Relaxed structures: Fm-3m CaO(100) on P63/mmc InSe(0001)

6 cells of CaO(100) on 5 of InSe(0001), with [01-1] along [1-100]; the film is strained by +2.9% and −1.0% in the plane and −0.2% along its normal. The learned potential PET-MAD placed the film on the substrate, for up to three pairs of terminations. DFT then relaxed up to 6 Å on each side of the interface, with the rest of the substrate held and the rest of the film rigid, and the same atoms of each slab alone.

The interface (48 Ca, 30 In, 48 O and 30 Se atoms), relaxed in r2SCAN+rVV10:
156
Lattice="0 6.9726 0 -10.0641 -3.4863 0 0 0 56" pbc="T T F"
Se -10.058 -1.156 6.974
Se -6.032 -1.156 6.974
Se -8.045 2.33 6.974
Se -4.019 2.33 6.974
Se -2.006 5.816 6.974
In -8.045 -2.317 8.243
In -10.058 1.17 8.243
In -6.033 1.17 8.243
In -2.007 1.17 8.243
In -4.02 4.656 8.243
In -8.051 -2.324 11.041
In -6.038 1.162 11.041
In -2.013 1.162 11.041
In -4.026 4.648 11.041
In 0 4.648 11.041
Se -6.038 -1.162 12.309
Se -8.051 2.324 12.309
Se -4.026 2.324 12.309
Se 0 2.324 12.309
Se -2.013 5.811 12.309
Se -8.051 -2.324 15.438
Se -6.038 1.162 15.438
Se -2.013 1.162 15.438
Se -4.026 4.648 15.438
Se 0 4.648 15.438
In -6.038 -1.162 16.705
In -8.051 2.324 16.705
In -4.026 2.324 16.705
In 0 2.324 16.705
In -2.013 5.811 16.705
In -6.038 -1.162 19.497
In -8.051 2.324 19.497
In -4.026 2.324 19.497
In 0 2.324 19.497
In -2.013 5.811 19.497
Se -8.051 -2.324 20.764
Se -6.038 1.162 20.764
Se -2.013 1.162 20.764
Se -4.026 4.648 20.764
Se 0 4.648 20.764
Se -6.038 -1.162 23.893
Se -8.051 2.324 23.893
Se -4.026 2.324 23.893
Se 0 2.324 23.893
Se -2.013 5.811 23.893
In -8.051 -2.324 25.159
In -6.039 1.163 25.159
In -2.013 1.164 25.158
In -4.025 4.647 25.162
In 0 4.647 25.162
In -8.074 -2.361 27.952
In -10.047 1.117 27.951
In -6.011 1.126 27.951
In -2.01 1.132 27.954
In -4.039 4.603 27.951
Se -6.048 -1.194 29.208
Se -8.037 2.292 29.207
Se -4.017 2.3 29.245
Se -0.004 2.3 29.246
Se -2.011 5.774 29.185
Ca -8.704 -1.145 32.358
Ca -5.349 -1.145 32.363
O -7.026 0.597 32.39
O -3.671 0.595 32.391
O -0.319 0.595 32.391
Ca -8.706 2.341 32.364
Ca -5.351 2.341 32.358
Ca -1.995 2.342 32.356
O -7.029 4.083 32.39
O -3.673 4.085 32.39
O -0.318 4.085 32.39
Ca -1.995 5.827 32.367
O -8.705 -1.146 34.703
O -5.35 -1.146 34.709
Ca -7.027 0.597 34.715
Ca -3.673 0.597 34.715
Ca -0.318 0.597 34.715
O -8.704 2.34 34.709
O -5.349 2.34 34.703
O -1.995 2.34 34.701
Ca -7.027 4.083 34.715
Ca -3.673 4.083 34.715
Ca -0.318 4.083 34.715
O -1.995 5.826 34.712
Ca -8.705 -1.146 37.091
Ca -5.35 -1.146 37.091
O -7.027 0.597 37.091
O -3.672 0.597 37.091
O -0.318 0.597 37.091
Ca -8.705 2.34 37.091
Ca -5.35 2.34 37.091
Ca -1.995 2.34 37.091
O -7.027 4.083 37.091
O -3.672 4.083 37.091
O -0.318 4.083 37.091
Ca -1.995 5.826 37.091
O -8.705 -1.146 39.481
O -5.35 -1.146 39.481
Ca -7.027 0.597 39.481
Ca -3.672 0.597 39.481
Ca -0.318 0.597 39.481
O -8.705 2.34 39.481
O -5.35 2.34 39.481
O -1.995 2.34 39.481
Ca -7.027 4.083 39.481
Ca -3.672 4.083 39.481
Ca -0.318 4.083 39.481
O -1.995 5.826 39.481
Ca -8.705 -1.146 41.872
Ca -5.35 -1.146 41.872
O -7.027 0.597 41.872
O -3.672 0.597 41.872
O -0.318 0.597 41.872
Ca -8.705 2.34 41.872
Ca -5.35 2.34 41.872
Ca -1.995 2.34 41.872
O -7.027 4.083 41.872
O -3.672 4.083 41.872
O -0.318 4.083 41.872
Ca -1.995 5.826 41.872
O -8.705 -1.146 44.263
O -5.35 -1.146 44.263
Ca -7.027 0.597 44.263
Ca -3.672 0.597 44.263
Ca -0.318 0.597 44.263
O -8.705 2.34 44.263
O -5.35 2.34 44.263
O -1.995 2.34 44.263
Ca -7.027 4.083 44.263
Ca -3.672 4.083 44.263
Ca -0.318 4.083 44.263
O -1.995 5.826 44.263
Ca -8.703 -1.147 46.644
Ca -5.348 -1.147 46.644
O -7.029 0.596 46.636
O -3.674 0.596 46.636
O -0.319 0.596 46.636
Ca -8.703 2.339 46.644
Ca -5.348 2.34 46.644
Ca -1.994 2.339 46.644
O -7.029 4.082 46.636
O -3.674 4.082 46.636
O -0.319 4.082 46.636
Ca -1.994 5.826 46.644
O -8.706 -1.15 48.967
O -5.351 -1.15 48.967
Ca -7.026 0.594 48.995
Ca -3.672 0.594 48.995
Ca -0.317 0.594 48.995
O -8.706 2.337 48.967
O -5.351 2.337 48.967
O -1.996 2.337 48.967
Ca -7.026 4.08 48.995
Ca -3.672 4.08 48.995
Ca -0.317 4.08 48.995
O -1.996 5.823 48.967

The strained slab of Fm-3m CaO(100) alone (48 Ca and 48 O atoms), relaxed in r2SCAN+rVV10:
96
Lattice="0 6.9726 0 -10.0641 -3.4863 0 0 0 30.24" pbc="T T F"
Ca -8.704 -1.152 6.812
Ca -5.349 -1.152 6.812
O -7.027 0.591 6.831
O -3.672 0.591 6.831
O -0.317 0.591 6.831
Ca -8.704 2.334 6.812
Ca -5.349 2.334 6.812
Ca -1.994 2.334 6.812
O -7.027 4.077 6.831
O -3.672 4.077 6.831
O -0.317 4.077 6.831
Ca -1.994 5.82 6.812
O -8.704 -1.152 9.148
O -5.349 -1.152 9.148
O -8.704 2.335 9.148
O -5.349 2.335 9.148
O -1.994 2.335 9.148
O -1.994 5.821 9.148
Ca -7.026 0.591 9.158
Ca -3.672 0.591 9.158
Ca -0.317 0.591 9.158
Ca -7.026 4.077 9.158
Ca -3.672 4.077 9.158
Ca -0.317 4.077 9.158
Ca -8.704 -1.151 11.534
Ca -5.349 -1.151 11.534
O -7.026 0.592 11.534
O -3.671 0.592 11.534
O -0.317 0.592 11.534
Ca -8.704 2.335 11.534
Ca -5.349 2.335 11.534
Ca -1.994 2.335 11.534
O -7.026 4.078 11.534
O -3.671 4.078 11.534
O -0.317 4.078 11.534
Ca -1.994 5.821 11.534
O -8.704 -1.151 13.925
O -5.349 -1.151 13.925
Ca -7.026 0.592 13.925
Ca -3.671 0.592 13.925
Ca -0.317 0.592 13.925
O -8.704 2.335 13.925
O -5.349 2.335 13.925
O -1.994 2.335 13.925
Ca -7.026 4.078 13.925
Ca -3.671 4.078 13.925
Ca -0.317 4.078 13.925
O -1.994 5.821 13.925
Ca -8.704 -1.151 16.316
Ca -5.349 -1.151 16.316
O -7.026 0.592 16.316
O -3.671 0.592 16.316
O -0.317 0.592 16.316
Ca -8.704 2.335 16.316
Ca -5.349 2.335 16.316
Ca -1.994 2.335 16.316
O -7.026 4.078 16.316
O -3.671 4.078 16.316
O -0.317 4.078 16.316
Ca -1.994 5.821 16.316
O -8.704 -1.151 18.707
O -5.349 -1.151 18.707
Ca -7.026 0.592 18.707
Ca -3.671 0.592 18.707
Ca -0.317 0.592 18.707
O -8.704 2.335 18.707
O -5.349 2.335 18.707
O -1.994 2.335 18.707
Ca -7.026 4.078 18.707
Ca -3.671 4.078 18.707
Ca -0.317 4.078 18.707
O -1.994 5.821 18.707
Ca -8.702 -1.152 21.088
Ca -5.347 -1.152 21.088
O -7.028 0.591 21.079
O -3.673 0.591 21.079
O -0.318 0.591 21.079
Ca -8.702 2.335 21.088
Ca -5.347 2.335 21.088
Ca -1.993 2.335 21.088
O -7.028 4.078 21.079
O -3.673 4.078 21.079
O -0.318 4.078 21.079
Ca -1.993 5.821 21.088
O -8.705 -1.155 23.411
O -5.35 -1.155 23.411
Ca -7.025 0.589 23.439
Ca -3.671 0.589 23.439
Ca -0.316 0.589 23.439
O -8.705 2.332 23.411
O -5.35 2.332 23.411
O -1.995 2.332 23.411
Ca -7.025 4.075 23.439
Ca -3.671 4.075 23.439
Ca -0.316 4.075 23.439
O -1.995 5.818 23.411
